Relaxed surfaces of ZnAlSbTe (R3m)

Miller indices refer to the conventional cell with roughly a = 4.4 Å, c = 21.5 Å. A slab's termination, or an adsorbate's site, needn't be the most stable one. Unless it was free, the lattice is the bulk crystal's, which may come from another functional.

A (11-20) slab (7 Al, 7 Sb, 7 Te and 7 Zn atoms), relaxed in r2SCAN+rVV10:
28
Lattice="7.495 0 0 -2.5016 7.0704 0 0 0 27.2702" pbc="T T F"
Sb 2.595 0.769 6.815
Te 4.931 4.385 7.017
Al 2.696 3.224 7.683
Zn -2.157 6.911 7.68
Al 3.603 0.073 9.178
Zn 6.135 3.581 9.248
Te 6.132 0.92 9.346
Sb 1.094 4.48 9.322
Sb 2.42 0.907 11.433
Zn 7.45 0.052 11.497
Al 2.353 3.559 11.485
Te 4.868 4.449 11.462
Al 3.629 0.039 13.635
Te 6.142 0.922 13.635
Zn 6.156 3.589 13.635
Sb 1.116 4.461 13.635
Zn 7.45 0.052 15.773
Sb 2.42 0.907 15.837
Al 2.353 3.559 15.786
Te 4.868 4.449 15.809
Te 6.132 0.92 17.924
Sb 1.094 4.48 17.948
Zn 6.135 3.581 18.022
Al 3.603 0.073 18.093
Al 2.696 3.224 19.587
Zn -2.157 6.911 19.59
Te 4.931 4.385 20.253
Sb 2.595 0.769 20.455

A (11-20) slab (10 Al, 10 Sb, 10 Te and 10 Zn atoms), relaxed in r2SCAN+rVV10 with the first 8 atoms held:
40
Lattice="7.495 0 0 -2.5016 7.0704 0 0 0 33.7653" pbc="T T F"
Zn 0 0 15.8
Sb 2.456 0.869 15.8
Al 2.435 3.513 15.8
Te 4.945 4.402 15.8
Te 6.196 0.866 17.965
Zn -1.251 3.535 17.965
Sb 1.205 4.404 17.965
Al 1.184 7.048 17.965
Sb 2.649 0.735 6.809
Te 4.995 4.347 7.021
Al 2.759 3.187 7.685
Zn -2.099 6.875 7.686
Al 3.658 0.03 9.168
Zn 6.199 3.539 9.248
Sb 1.157 4.438 9.328
Te 6.187 0.878 9.354
Sb 2.473 0.863 11.421
Zn 0.008 0.007 11.509
Al 2.417 3.515 11.491
Te 4.934 4.403 11.464
Zn 6.231 3.539 13.627
Sb 1.189 4.412 13.649
Al 1.178 7.059 13.616
Te 6.193 0.872 13.652
Zn 7.481 0.004 20.138
Sb 2.44 0.876 20.116
Al 2.429 3.523 20.149
Te 4.942 4.407 20.114
Te 6.184 0.868 22.301
Zn -1.243 3.542 22.256
Sb 1.222 4.398 22.344
Al 1.166 7.051 22.275
Sb 2.408 0.903 24.437
Te 4.937 4.413 24.411
Zn 7.45 0.004 24.517
Al 2.407 3.566 24.597
Zn -0.848 3.34 26.079
Al 1.508 6.722 26.081
Te 6.246 0.812 26.744
Sb 1.398 4.27 26.956
